Relaxed surfaces of Zr7C8Hf2SbIn (R3m)

Miller indices refer to the conventional cell with roughly a = 3.3 Å, c = 174.4 Å. A slab's termination, or an adsorbate's site, needn't be the most stable one. Unless it was free, the lattice is the bulk crystal's, which may come from another functional.

A (0001) slab (16 C, 4 Hf, 2 In, 2 Sb and 14 Zr atoms), relaxed in r2SCAN with the first 33 atoms held:
38
Lattice="3.3345 0 0 -1.6672 2.8877 0 0 0 70.0802" pbc="T T F"
Zr 0 0 12.714
C 1.667 0.963 13.876
Zr 0 1.925 15.363
C 0 0 16.652
Zr 1.667 0.963 18.039
C 0 1.925 19.387
Hf 0 0 20.709
C 1.667 0.963 22.032
Zr 0 1.925 23.39
C 0 0 24.758
Hf 1.667 0.963 26.073
C 0 1.925 27.403
Zr 0 0 28.749
C 1.667 0.963 30.135
Zr 0 1.925 31.437
C 0 0 32.893
Zr 1.667 0.963 34.085
Sb 0 1.925 36.43
Zr 1.667 0.963 38.774
C 0 0 39.967
Zr 0 1.925 41.421
C 1.667 0.963 42.726
Zr 0 0 44.108
C 0 1.925 45.459
Hf 1.667 0.963 46.786
C 0 0 48.106
Zr 0 1.925 49.47
C 1.667 0.963 50.834
Hf 0 0 52.154
C 0 1.925 53.482
Zr 1.667 0.963 54.829
C 0 0 56.217
Zr 0 1.925 57.514
In 0 0 7.559
In 0 1.925 10.208
C 1.667 0.963 58.987
Zr 0 0 60.169
Sb 0 1.925 62.605
